Relaxed point defects in KCuZrSe3 (Cmcm)

Each is one defect in a periodic cell, named by the atoms that it adds and removes. Nearby atoms may have rearranged, and its site needn't be the most stable one. Unless it was free, the lattice is the bulk crystal's, which may come from another functional.

One Se vacancy (Cu10K10Se29Zr10, charge +2), loosely relaxed in r2SCAN:
59
Lattice="0 0 10.2056 -9.7449 -7.3423 0 9.7449 -7.3423 0" pbc="T T T"
Zr -5.985 -7.413 0.036
Zr 5.988 -7.413 0.04
Se -3.848 -9.133 0.501
Se 3.848 -9.128 0.5
Se -1.915 -1.872 0.536
Se 1.919 -1.871 0.533
Se 0 -13.738 2.529
Cu -7.806 -7.88 2.534
Cu -3.969 -7.863 2.523
Cu 3.968 -7.862 2.523
Cu 7.805 -7.879 2.536
Se -5.883 -6.392 2.539
Se -2.015 -6.391 2.525
Se 2.015 -6.39 2.522
Se 5.883 -6.391 2.542
K -1.965 -11.068 2.64
K 1.967 -11.068 2.64
K 0 -3.763 2.575
K -3.912 -3.714 2.568
K 3.912 -3.713 2.569
Cu 0.001 -7.411 3.069
Se -3.91 -9.17 4.55
Se -1.941 -1.847 4.548
Se 1.941 -1.847 4.547
Se 0.001 -9.193 4.576
Se 3.913 -9.172 4.55
Zr -5.886 -7.381 5.108
Zr 5.887 -7.38 5.111
Zr 0.002 -0.027 5.075
Zr -1.997 -7.388 5.213
Zr 2 -7.385 5.213
Se -1.936 -12.896 5.623
Se 1.94 -12.897 5.623
Se -3.9 -5.554 5.609
Se -0.001 -5.567 5.605
Se 3.905 -5.55 5.61
K -3.875 -10.951 7.487
K 0.002 -11.002 7.525
K 3.877 -10.951 7.488
Cu -3.928 -6.83 7.622
Cu 0.003 -6.85 7.606
Cu 3.931 -6.83 7.622
K -1.926 -3.64 7.59
K 1.929 -3.639 7.589
Se 0.002 -0.974 7.648
Se -5.861 -8.319 7.656
Se 5.865 -8.319 7.657
Cu -7.799 -6.844 7.652
Cu 7.803 -6.844 7.651
Se -1.969 -8.302 7.76
Se 1.973 -8.301 7.762
Se -4.059 -5.412 9.6
Se 4.057 -5.414 9.601
Se -1.933 -12.862 9.653
Se 1.935 -12.863 9.655
Se 0.005 -5.701 9.741
Zr 0.001 -14.67 10.166
Zr -2.278 -7.061 10.17
Zr 2.277 -7.067 10.173

One Cu vacancy (Cu9K10Se30Zr10, charge -1), loosely relaxed in r2SCAN:
59
Lattice="0 0 10.2056 -9.7449 -7.3423 0 9.7449 -7.3423 0" pbc="T T T"
Zr -1.904 -7.38 0.012
Zr 1.908 -7.377 0.013
Zr -9.743 -7.34 0.002
Zr -5.84 -7.335 0
Se -3.924 -9.157 0.542
Se 3.925 -9.16 0.539
Se 0.004 -9.143 0.537
Se -1.939 -1.813 0.545
Se 1.941 -1.814 0.544
Se -5.868 -6.353 2.549
Se -1.944 -6.414 2.544
Se 1.944 -6.416 2.544
Se 5.862 -6.355 2.549
Se 0.001 -13.703 2.552
K -1.913 -10.978 2.551
K 1.918 -10.977 2.551
Cu -7.8 -7.841 2.553
Cu -3.917 -7.82 2.553
Cu 3.919 -7.827 2.556
Cu 7.8 -7.839 2.552
K 0.001 -3.774 2.562
K -3.871 -3.744 2.554
K 3.874 -3.744 2.553
Se -3.926 -9.16 4.56
Se 3.925 -9.161 4.563
Se 0.002 -9.142 4.563
Se -1.938 -1.812 4.56
Se 1.94 -1.813 4.561
Zr -1.907 -7.371 5.029
Zr 1.917 -7.369 5.032
Zr -9.74 -7.339 5.101
Zr -5.837 -7.331 5.102
Zr 5.845 -7.333 5.096
Se -1.94 -12.864 5.645
Se 1.943 -12.864 5.646
Se -3.896 -5.534 5.633
Se 0.003 -5.531 5.639
Se 3.897 -5.534 5.632
Se -1.965 -8.296 7.646
Se 1.973 -8.297 7.647
K -1.948 -3.664 7.648
K 1.952 -3.661 7.648
K -3.892 -10.969 7.652
K 3.896 -10.971 7.654
K 0.004 -10.898 7.655
Se -5.857 -8.317 7.653
Se 5.863 -8.318 7.652
Cu -7.8 -6.839 7.652
Cu -3.932 -6.84 7.657
Cu 0.006 -6.846 7.659
Cu 3.939 -6.84 7.655
Cu 7.803 -6.836 7.654
Se 0 -0.974 7.655
Se -1.938 -12.865 9.663
Se 1.943 -12.866 9.661
Se -3.896 -5.535 9.674
Se 0.002 -5.521 9.661
Se 3.899 -5.534 9.674
Zr 5.842 -7.336 10.201

One Zr vacancy (Cu10K10Se30Zr9, charge -4), loosely relaxed in r2SCAN:
59
Lattice="0 0 10.2056 -9.7449 -7.3423 0 9.7449 -7.3423 0" pbc="T T T"
Zr -5.998 -7.341 -0.001
Zr -1.991 -7.341 -0.001
Se -3.821 -9.153 0.544
Se 3.826 -9.154 0.546
Se 0.002 -9.143 0.562
Se -2.152 -1.901 0.592
Se 2.154 -1.902 0.588
K -1.894 -11.189 2.434
K 1.894 -11.188 2.434
K 0.002 -3.53 2.362
Cu -3.811 -7.833 2.546
Cu 3.818 -7.83 2.547
Se 0.003 -13.821 2.589
Cu -7.732 -7.865 2.564
Cu 7.742 -7.861 2.566
Cu 0.001 -7.843 2.578
Se -5.798 -6.383 2.567
Se 5.801 -6.381 2.567
Se -1.914 -6.325 2.563
Se 1.917 -6.327 2.563
K -3.957 -3.693 2.555
K 3.958 -3.693 2.554
Se -3.854 -9.161 4.549
Se 3.853 -9.159 4.549
Se -0.002 -9.175 4.562
Se -2.004 -1.848 4.58
Se 2 -1.849 4.579
Zr -5.884 -7.34 5.102
Zr -1.944 -7.342 5.102
Zr 1.944 -7.343 5.102
Zr 5.883 -7.34 5.1
Zr -0.002 -0.001 5.098
Se -2.005 -12.837 5.621
Se 2.003 -12.833 5.618
Se -0.001 -5.509 5.638
Se -3.853 -5.522 5.652
Se 3.853 -5.525 5.654
K -3.957 -10.991 7.649
K 3.959 -10.991 7.646
Se -1.912 -8.357 7.64
Se 1.917 -8.358 7.639
Se -5.793 -8.299 7.636
Se 5.806 -8.303 7.633
Cu -7.716 -6.806 7.637
Cu 0.004 -6.839 7.622
Cu 7.743 -6.822 7.636
Se 0.012 -0.852 7.613
Cu 3.821 -6.856 7.656
Cu -3.807 -6.848 7.655
K 0.003 -11.161 7.839
K -1.888 -3.493 7.767
K 1.894 -3.494 7.765
Se -2.154 -12.783 9.612
Se 2.162 -12.777 9.617
Se 0.001 -5.54 9.64
Se -3.817 -5.526 9.657
Se 3.823 -5.53 9.655
Zr 1.994 -7.343 10.204
Zr 6.003 -7.34 10.201

One Zr vacancy (Cu10K10Se30Zr9, charge -3, atomic moments summing to 0.8 μB), loosely relaxed in r2SCAN:
59
Lattice="0 0 10.2056 -9.7449 -7.3423 0 9.7449 -7.3423 0" pbc="T T T"
Zr -5.991 -7.342 -0.001
Zr -1.988 -7.341 0
Se -3.826 -9.15 0.544
Se 3.83 -9.151 0.546
Se 0.001 -9.139 0.557
Se -2.149 -1.898 0.584
Se 2.152 -1.899 0.578
K -1.893 -11.175 2.437
K 1.894 -11.176 2.436
K 0.003 -3.537 2.364
Cu -3.819 -7.831 2.546
Cu 3.823 -7.829 2.547
Se 0.003 -13.837 2.574
Cu -7.733 -7.87 2.55
Cu 7.741 -7.864 2.556
Cu 0 -7.836 2.573
Se -5.806 -6.384 2.567
Se 5.808 -6.382 2.57
Se -1.919 -6.328 2.561
Se 1.921 -6.329 2.561
K -3.958 -3.692 2.552
K 3.959 -3.692 2.552
Se -3.857 -9.157 4.552
Se 0 -9.17 4.559
Se 3.858 -9.157 4.551
Se -2 -1.838 4.581
Se 2 -1.838 4.578
Zr -5.874 -7.34 5.101
Zr -1.941 -7.342 5.102
Zr 1.941 -7.343 5.101
Zr 5.873 -7.34 5.1
Zr -0.001 -0.001 5.097
Se -2 -12.847 5.622
Se 2.003 -12.843 5.616
Se -3.855 -5.525 5.649
Se 0.001 -5.514 5.641
Se 3.858 -5.528 5.652
K 3.961 -10.992 7.648
Se -1.917 -8.354 7.641
Se 1.922 -8.356 7.641
Se -5.802 -8.298 7.633
Se 5.812 -8.302 7.634
Cu -7.718 -6.802 7.648
Cu 0.004 -6.846 7.627
Se 0.012 -0.835 7.628
K -3.957 -10.992 7.65
Cu -3.815 -6.851 7.655
Cu 3.825 -6.857 7.656
Cu 7.741 -6.818 7.65
K 0.003 -11.151 7.835
K -1.888 -3.503 7.767
K 1.895 -3.506 7.764
Se -2.149 -12.784 9.621
Se 2.157 -12.779 9.624
Se 0.002 -5.544 9.644
Se -3.824 -5.531 9.657
Se 3.829 -5.534 9.657
Zr 1.991 -7.343 10.204
Zr 5.996 -7.342 10.203

One interstitial K atom (Cu10K11Se30Zr10, charge +1), loosely relaxed in r2SCAN:
61
Lattice="0 0 10.2056 -9.7449 -7.3423 0 9.7449 -7.3423 0" pbc="T T T"
Zr 1.939 -7.465 0.038
Zr 5.854 -7.467 0.034
Se 3.897 -9.254 0.531
Se -0.061 -9.144 0.523
Se -3.855 -8.987 0.489
Se -1.888 -1.803 0.527
Se 1.901 -1.648 0.488
K 3.898 -3.822 1.088
Se -0.034 -13.63 2.511
K -1.982 -10.996 2.517
K 1.904 -11.024 2.535
Cu 3.914 -7.872 2.487
Cu 0.007 -7.807 2.513
Cu 7.795 -7.803 2.513
Cu -7.799 -7.736 2.535
Cu -3.918 -7.732 2.539
Se 2.003 -6.365 2.523
Se 5.804 -6.36 2.521
Se -5.855 -6.273 2.519
Se -1.917 -6.297 2.508
K -3.859 -3.692 2.535
K 0.033 -3.659 2.52
K 3.893 -3.823 3.863
Se 3.898 -9.223 4.491
Se -0.064 -9.149 4.505
Se -1.888 -1.806 4.503
Se -3.863 -9.009 4.565
Se 1.908 -1.667 4.564
Zr -0.042 -14.571 5.042
Zr -1.908 -7.229 5.035
Zr -5.85 -7.182 5.076
Zr 1.93 -7.49 5.153
Zr 5.862 -7.489 5.151
Se -2.061 -12.864 5.607
Se 1.914 -12.775 5.616
Se 0.11 -5.519 5.601
Se -3.866 -5.434 5.614
Se 3.895 -5.824 5.912
K -0.13 -11.034 7.613
K 3.893 -10.99 7.602
K -3.873 -10.911 7.624
Se 1.789 -8.525 7.633
Se 6.002 -8.537 7.631
Se -5.848 -8.223 7.625
Se -1.951 -8.227 7.615
Cu 3.906 -7.453 7.58
Cu -7.796 -6.753 7.632
Cu -3.903 -6.763 7.629
Cu 0.041 -6.819 7.617
Cu 7.752 -6.839 7.613
K -1.81 -3.704 7.608
K 1.92 -3.573 7.622
Se 0.006 -0.885 7.617
Se 3.895 -5.871 9.324
Se -2.062 -12.868 9.627
Se 1.916 -12.767 9.634
Se 0.111 -5.519 9.639
Se -3.868 -5.427 9.63
Zr -0.044 -14.566 10.122
Zr -5.85 -7.187 10.149
Zr -1.907 -7.224 10.117

One interstitial Cu atom (Cu11K10Se30Zr10, charge +1), relaxed in r2SCAN:
61
Lattice="0 0 10.2056 -9.7449 -7.3423 0 9.7449 -7.3423 0" pbc="T T T"
Zr -5.848 -7.353 0.03
Zr 1.92 -7.279 0.014
Zr 5.878 -7.279 0.014
Se 0.037 -9.115 0.54
Se 3.896 -9.049 0.525
Se -1.986 -1.773 0.543
Se -3.861 -9.238 0.593
Se 1.905 -1.901 0.586
Se 0.041 -13.779 2.547
Se -1.993 -6.432 2.545
K -1.874 -11.074 2.574
K 1.966 -11.042 2.554
Cu -7.755 -7.922 2.598
Cu -3.958 -7.9 2.598
Cu 0.009 -7.851 2.588
Cu 3.908 -7.772 2.554
Cu 7.778 -7.849 2.588
Se -5.858 -6.416 2.598
Se 1.923 -6.334 2.559
Se 5.873 -6.329 2.56
K -3.927 -3.707 2.557
K -0.078 -3.74 2.576
K 3.893 -3.763 2.805
Se -3.885 -9.216 4.597
Se 0.027 -9.175 4.589
Se 3.898 -9.123 4.554
Se 1.929 -1.876 4.603
Se -1.978 -1.832 4.587
Zr -5.849 -7.416 5.107
Zr -1.953 -7.374 5.067
Zr 1.938 -7.325 5.097
Zr 5.857 -7.325 5.097
Zr 0 -0.029 5.07
Se -1.894 -12.879 5.622
Se -0.058 -5.546 5.627
Se 3.899 -5.514 5.635
Se 1.975 -12.953 5.697
Se -3.927 -5.61 5.695
K -3.779 -11.029 7.46
K 1.824 -3.688 7.46
K 3.891 -10.951 7.643
K -2.019 -3.624 7.649
K 0.078 -10.953 7.65
Se -5.845 -8.463 7.738
Se -1.937 -8.35 7.667
Se 1.982 -8.22 7.677
Se 5.833 -8.226 7.675
Cu -7.771 -6.943 7.705
Cu -3.932 -6.937 7.709
Cu -0.035 -6.832 7.66
Cu 7.83 -6.807 7.66
Cu 3.92 -6.721 7.708
Se -0.026 -1.001 7.668
Se 1.969 -12.907 9.674
Se -1.897 -12.828 9.667
Se -3.921 -5.562 9.681
Se -0.051 -5.494 9.66
Se 3.899 -5.33 9.682
Cu -5.847 -10.225 9.865
Zr -1.929 -7.339 10.143
Zr 9.725 -7.337 10.145

One interstitial Zr atom (Cu10K10Se30Zr11, charge +4), loosely relaxed in r2SCAN:
61
Lattice="0 0 10.2056 -9.7449 -7.3423 0 9.7449 -7.3423 0" pbc="T T T"
Zr -5.908 -7.409 0.005
Se -3.969 -9.251 0.5
Se -0.044 -9.21 0.474
Se 3.823 -9.096 0.455
Se 1.832 -1.869 0.514
Se -2.086 -1.799 0.618
Zr 3.785 -7.274 2.207
K -4.024 -4.095 2.305
Se 0.112 -13.59 2.543
K 1.99 -11.034 2.54
Cu -7.905 -7.932 2.539
Cu -3.947 -7.925 2.511
Cu -0.072 -7.929 2.497
Cu 8.242 -7.843 2.533
Se -5.929 -6.516 2.534
Se -2.009 -6.475 2.495
Se 1.561 -6.139 2.498
Se 6.023 -6.136 2.522
K -1.874 -10.913 2.569
K -0.232 -3.592 2.64
K 3.791 -3.513 2.601
Cu 6.061 -8.577 2.979
Se 3.955 -8.907 4.231
Se -3.956 -9.211 4.556
Se 0.026 -9.127 4.555
Se 1.847 -1.817 4.598
Se -2.015 -1.698 4.629
Zr 0.075 -14.605 5.098
Zr -5.893 -7.372 5.14
Zr -2.119 -7.401 5.062
Zr 1.675 -7.176 5.087
Zr 5.893 -7.015 5.286
Se 1.968 -12.827 5.642
Se -3.947 -5.541 5.604
Se -0.147 -5.458 5.598
Se -1.92 -12.71 5.662
Se 3.797 -5.449 5.66
Se 1.921 -8.29 7.507
K 3.87 -11.02 7.643
Se -5.921 -8.345 7.64
Se -1.983 -8.336 7.599
Se 5.821 -8.275 7.591
Cu -3.957 -6.912 7.586
Cu -7.823 -6.813 7.641
Cu -0.047 -6.808 7.566
Cu 7.754 -6.74 7.635
K -2.027 -3.624 7.64
Se -0.062 -0.901 7.65
K -3.965 -10.914 7.695
K 0.016 -10.95 7.664
Cu 3.884 -6.792 7.703
K 1.86 -3.589 7.688
Se -3.976 -5.592 9.596
Se -0.142 -5.524 9.591
Se 1.945 -12.87 9.662
Se -1.941 -12.799 9.653
Zr 1.611 -7.368 9.904
Se 3.811 -5.656 9.87
Zr 6.035 -7.27 9.982
Zr -2.129 -7.427 10.16
Zr -9.663 -7.31 10.185

Se in place of one K atom (Cu10K9Se31Zr10, charge +1), loosely relaxed in r2SCAN:
60
Lattice="0 0 10.2056 -9.7449 -7.3423 0 9.7449 -7.3423 0" pbc="T T T"
Zr -5.876 -7.312 0.005
Zr 5.876 -7.311 0.011
Zr -0.003 -0.018 0.026
Se -0.007 -9.173 0.51
Se -1.967 -1.792 0.549
Se -3.865 -9.112 0.573
Se 3.863 -9.116 0.576
Se 1.959 -1.782 0.551
Cu -7.8 -7.801 2.549
Cu 7.788 -7.82 2.549
Se 1.837 -6.266 2.547
Se -1.806 -6.238 2.546
Se 0.009 -4.66 2.538
Se -0.009 -13.691 2.556
K -1.938 -11.016 2.55
K 1.932 -11.022 2.552
Cu 0.031 -7.975 2.556
Cu -4.266 -7.949 2.552
Cu 4.193 -7.907 2.553
Se -5.87 -6.275 2.554
Se 5.863 -6.285 2.556
K -3.806 -3.679 2.559
K 3.801 -3.679 2.557
Se -3.867 -9.112 4.531
Se 3.865 -9.115 4.53
Se -0.007 -9.179 4.59
Se -1.966 -1.784 4.559
Se 1.958 -1.775 4.556
Zr -5.883 -7.315 5.127
Zr 5.877 -7.315 5.138
Zr -0.007 -0.018 5.094
Zr -1.93 -7.357 5.227
Zr 1.924 -7.373 5.221
Se -1.957 -12.851 5.655
Se 1.946 -12.851 5.652
Se 0.002 -5.59 5.723
Se -3.858 -5.532 5.652
Se 3.851 -5.537 5.654
Se -1.972 -8.434 7.649
Cu -0.005 -6.985 7.639
Cu -3.85 -6.864 7.648
Cu 3.851 -6.87 7.646
Cu 7.762 -6.842 7.65
K -1.938 -3.587 7.647
K 1.934 -3.581 7.648
K -0.005 -11.067 7.66
K -3.947 -11.023 7.657
K 3.936 -11.029 7.657
Se 1.966 -8.436 7.65
Se -5.829 -8.299 7.659
Se 5.822 -8.311 7.661
Cu -7.781 -6.84 7.65
Se -0.007 -0.951 7.659
Se 0.002 -5.598 9.562
Se 3.851 -5.542 9.646
Se -1.956 -12.86 9.656
Se 1.947 -12.859 9.659
Se -3.858 -5.537 9.65
Zr -1.927 -7.359 10.067
Zr 1.928 -7.373 10.073

Se in place of one K atom (Cu10K9Se31Zr10, charge -1), loosely relaxed in r2SCAN:
60
Lattice="0 0 10.2056 -9.7449 -7.3423 0 9.7449 -7.3423 0" pbc="T T T"
Zr -0.012 -14.615 0.028
Zr 1.973 -7.387 0.004
Zr -5.861 -7.284 0.025
Zr 5.871 -7.306 0.044
Se 0.026 -9.227 0.491
Se 3.967 -9.177 0.505
Se -1.912 -1.694 0.516
Se 1.96 -1.727 0.52
Se -3.883 -9.11 0.567
K -1.992 -11.022 2.538
K 1.972 -10.993 2.532
Cu 0.077 -7.997 2.546
Cu 3.91 -7.886 2.533
Cu -7.814 -7.781 2.532
Cu -4.123 -7.834 2.543
Cu 7.796 -7.745 2.536
Se -1.813 -6.452 2.533
Se 1.943 -6.478 2.542
Se -5.872 -6.27 2.549
Se -0.87 -4.305 2.543
K 3.611 -3.73 2.539
K -3.875 -3.632 2.546
Se 0.006 -13.621 2.551
Se 5.808 -6.321 2.552
Se -3.884 -9.113 4.518
Se 0.029 -9.234 4.592
Se 3.964 -9.178 4.57
Se -1.916 -1.69 4.567
Se 1.956 -1.727 4.556
Zr -0.006 -14.632 5.109
Zr 1.978 -7.399 5.09
Zr -5.858 -7.301 5.127
Zr 5.874 -7.316 5.136
Zr -1.888 -7.379 5.176
Se -1.944 -12.795 5.638
Se 1.993 -12.799 5.642
Se -3.818 -5.532 5.634
Se 3.879 -5.523 5.64
Se 0.035 -5.609 5.659
K -3.944 -11.005 7.65
K 0.038 -11.002 7.648
K 3.981 -10.981 7.637
Se -1.946 -8.417 7.641
Se 2.011 -8.398 7.646
Cu 0.03 -6.96 7.641
Cu -3.844 -6.862 7.633
Cu 3.903 -6.869 7.631
Cu -7.736 -6.783 7.637
Cu 7.82 -6.783 7.632
K -1.878 -3.614 7.627
K 1.947 -3.63 7.637
Se -5.825 -8.29 7.652
Se 5.896 -8.285 7.656
Se 0.037 -0.898 7.653
Se -1.944 -12.801 9.644
Se 1.995 -12.8 9.644
Se 0.036 -5.605 9.618
Se -3.815 -5.53 9.638
Se 3.885 -5.531 9.639
Zr -1.895 -7.373 10.09

Se in place of one K atom (Cu10K9Se31Zr10, charge -3), relaxed in r2SCAN:
60
Lattice="0 0 10.2056 -9.7449 -7.3423 0 9.7449 -7.3423 0" pbc="T T T"
Zr 0.007 -14.49 0.011
Zr -1.95 -7.428 0.001
Zr 1.956 -7.43 0.003
Zr -5.897 -7.346 0.012
Zr 5.9 -7.338 0.029
Se 0 -9.288 0.5
Se -4.002 -9.211 0.512
Se 3.999 -9.207 0.512
Se -1.834 -1.664 0.543
Se 1.829 -1.663 0.544
K -2.055 -11.011 2.537
K 2.056 -11.011 2.539
Cu 0.002 -8.061 2.549
Cu -3.898 -7.918 2.533
Cu 3.88 -7.917 2.533
Cu -7.805 -7.683 2.544
Cu 7.803 -7.687 2.543
Se -1.892 -6.543 2.542
Se 1.88 -6.524 2.541
Se -5.778 -6.31 2.54
Se 5.773 -6.312 2.546
K 3.424 -3.714 2.55
Se -0.001 -13.522 2.554
Se 0.057 -3.898 2.58
K -3.377 -3.728 2.552
Se 1.823 -1.66 4.546
Se -0.001 -9.298 4.591
Se -4.001 -9.217 4.554
Se 4 -9.216 4.554
Se -1.834 -1.656 4.552
Zr 0.007 -14.498 5.14
Zr -1.958 -7.436 5.072
Zr 1.966 -7.444 5.053
Zr -5.9 -7.345 5.063
Zr 5.899 -7.338 5.083
Se -0.002 -5.66 5.616
Se -3.851 -5.558 5.643
Se 3.844 -5.556 5.639
Se -2.013 -12.729 5.653
Se 2.015 -12.728 5.654
K -3.995 -10.982 7.646
K 0.001 -10.978 7.647
K 3.992 -10.977 7.646
Se -1.991 -8.426 7.647
Se 1.982 -8.413 7.645
Se -5.902 -8.291 7.643
Se 5.901 -8.287 7.649
Cu -3.884 -6.893 7.645
Cu 3.886 -6.891 7.641
Cu -7.782 -6.733 7.64
Cu 7.783 -6.732 7.639
K -1.885 -3.678 7.636
K 1.88 -3.678 7.639
Cu -0.016 -6.974 7.656
Se 0 -0.845 7.657
Se -2.008 -12.735 9.634
Se 2.009 -12.733 9.632
Se -3.85 -5.555 9.644
Se 3.846 -5.555 9.644
Se -0.004 -5.635 9.665

Se in place of one Cu atom (Cu9K10Se31Zr10, charge +3), loosely relaxed in r2SCAN:
60
Lattice="0 0 10.2056 -9.7449 -7.3423 0 9.7449 -7.3423 0" pbc="T T T"
Zr -5.949 -7.402 0.01
Zr 5.949 -7.403 0.01
Se -3.885 -9.15 0.508
Se 3.887 -9.15 0.51
Se -1.929 -1.849 0.542
Se 1.929 -1.846 0.542
Se 0 -9.134 0.577
Se 0 -13.731 2.548
Cu -7.802 -7.86 2.547
Cu 7.802 -7.861 2.546
Se 0.002 -7.713 2.549
Se -5.875 -6.379 2.547
Se -2.184 -6.363 2.548
Se 2.187 -6.364 2.549
Se 5.875 -6.38 2.549
K 0.001 -3.718 2.549
K -1.977 -11.131 2.552
K 1.98 -11.129 2.552
Cu -4.038 -7.904 2.553
Cu 4.043 -7.907 2.56
K -3.949 -3.615 2.551
K 3.952 -3.615 2.551
Se 0 -9.141 4.523
Se -3.887 -9.154 4.595
Se 3.89 -9.156 4.6
Se -1.927 -1.847 4.553
Se 1.929 -1.846 4.554
Zr 0 -14.67 5.113
Zr -5.947 -7.4 5.092
Zr 5.953 -7.403 5.091
Zr -2.134 -7.247 5.243
Zr 2.139 -7.247 5.24
Se -1.946 -12.866 5.635
Se 1.946 -12.868 5.635
Se 0.002 -5.586 5.597
Se -3.951 -5.497 5.661
Se 3.96 -5.496 5.661
K 0.001 -11.1 7.647
Cu -3.897 -6.851 7.65
Cu -7.797 -6.839 7.648
Cu 0.005 -6.841 7.649
Cu 3.905 -6.849 7.65
Cu 7.799 -6.836 7.65
K -1.907 -3.604 7.646
K 1.91 -3.606 7.647
K -3.89 -10.961 7.651
K 3.896 -10.965 7.653
Se -5.864 -8.313 7.652
Se -1.946 -8.349 7.653
Se 1.953 -8.35 7.651
Se 5.869 -8.314 7.652
Se 0 -0.957 7.652
Se -3.953 -5.496 9.64
Se 3.959 -5.495 9.639
Se -1.946 -12.867 9.666
Se 1.948 -12.87 9.665
Se -0.001 -5.584 9.7
Zr -2.137 -7.247 10.058
Zr 2.136 -7.244 10.055
Zr -0.003 -14.669 10.195

Se in place of one Cu atom (Cu9K10Se31Zr10, charge +1), relaxed in r2SCAN:
60
Lattice="0 0 10.2056 -9.7449 -7.3423 0 9.7449 -7.3423 0" pbc="T T T"
Zr -5.906 -7.376 0.013
Zr 5.923 -7.379 0.009
Zr -2.072 -7.204 0.005
Se -0.135 -9.206 0.281
Se -3.929 -9.134 0.511
Se 3.876 -9.12 0.54
Se -1.962 -1.839 0.543
Se 1.906 -1.84 0.533
Se -0.009 -13.734 2.547
Se 0.557 -8.46 2.524
Cu -7.811 -7.872 2.546
Cu -3.91 -7.859 2.547
Se -5.867 -6.421 2.549
Se -2.059 -6.329 2.55
Se 5.911 -6.336 2.549
K 3.929 -3.628 2.542
K 2.057 -11.223 2.555
K -1.961 -11.022 2.56
Cu 7.801 -7.867 2.551
Cu 4.041 -7.799 2.553
Se 2.086 -6.318 2.555
K -0.036 -3.761 2.551
K -3.94 -3.698 2.551
Se -3.927 -9.135 4.585
Se 3.87 -9.122 4.563
Se -1.964 -1.841 4.558
Se 1.908 -1.841 4.56
Se -0.117 -9.191 4.801
Zr -5.901 -7.381 5.096
Zr 5.919 -7.378 5.075
Zr -9.739 -7.337 5.11
Zr -2.067 -7.206 5.103
Zr 2.068 -7.243 5.213
Se -1.965 -12.871 5.64
Se 1.913 -12.873 5.641
Se -4 -5.479 5.648
Se 0.003 -5.518 5.613
Se 3.93 -5.485 5.655
K -0.019 -11.031 7.641
K 3.868 -10.955 7.648
Cu -7.803 -6.851 7.648
Cu -3.911 -6.817 7.646
K 1.921 -3.613 7.65
K -3.872 -10.929 7.65
Se -5.861 -8.312 7.652
Se 1.974 -8.299 7.657
Se 5.852 -8.304 7.653
Se -1.957 -8.243 7.652
Cu 0.042 -6.791 7.652
Cu 3.907 -6.817 7.657
Cu 7.797 -6.836 7.653
K -1.957 -3.638 7.653
Se -0.014 -0.974 7.651
Se -1.964 -12.869 9.663
Se 1.911 -12.873 9.657
Se -3.999 -5.482 9.65
Se 0.002 -5.524 9.696
Se 3.93 -5.486 9.655
Zr 2.074 -7.246 10.103
Zr 0.004 -14.677 10.196

Se in place of one Zr atom (Cu10K10Se31Zr9, charge -1, atomic moments summing to 0.7 μB), loosely relaxed in r2SCAN:
60
Lattice="0 0 10.2056 -9.7449 -7.3423 0 9.7449 -7.3423 0" pbc="T T T"
Zr 1.938 -7.343 0.005
Se -3.891 -9.171 0.54
Se -0.004 -9.153 0.55
Se 3.885 -9.174 0.541
Se -1.924 -1.736 0.557
Se 1.915 -1.738 0.554
Cu -3.847 -7.818 2.527
Cu 3.844 -7.82 2.526
Se -5.792 -6.342 2.532
Se -1.926 -6.336 2.545
Se 1.92 -6.34 2.546
Se 5.783 -6.34 2.537
K -1.93 -11.092 2.55
K 1.921 -11.092 2.553
Cu -7.703 -7.795 2.61
Cu -0.004 -7.839 2.559
Cu 7.698 -7.79 2.615
K -3.9 -3.686 2.59
K 3.889 -3.685 2.589
K -0.004 -3.627 2.558
Se -0.004 -13.683 2.682
Se -3.87 -9.141 4.537
Se 3.862 -9.141 4.54
Se -0.004 -9.154 4.563
Se -2 -1.826 4.559
Se 1.988 -1.824 4.557
Zr -0.009 -14.654 5.095
Zr -5.875 -7.347 5.057
Zr -1.951 -7.334 5.099
Zr 1.94 -7.334 5.107
Zr 5.864 -7.347 5.07
Se -2 -12.846 5.616
Se 1.99 -12.848 5.614
Se -0.004 -5.513 5.637
Se -3.877 -5.535 5.654
Se 3.868 -5.534 5.654
Se -0.002 -1.026 7.477
K -3.883 -11.012 7.636
K -0.003 -11.043 7.647
K 3.878 -11.007 7.626
Se -5.781 -8.335 7.634
Se 5.778 -8.334 7.64
Cu -7.714 -6.898 7.553
Cu 7.719 -6.9 7.55
Cu 0 -6.843 7.632
Se -1.928 -8.336 7.653
Se 1.923 -8.336 7.654
Cu -3.839 -6.849 7.675
Cu 3.839 -6.848 7.674
K -1.949 -3.603 7.655
K 1.941 -3.603 7.656
Se -1.915 -12.977 9.629
Se 1.907 -12.978 9.626
Se -0.003 -5.534 9.648
Se -3.897 -5.513 9.666
Se 3.886 -5.513 9.667
Zr -5.85 -7.353 10.164
Zr -1.946 -7.341 10.203
Zr 5.839 -7.346 10.176
Se -0.004 -0.033 10.181
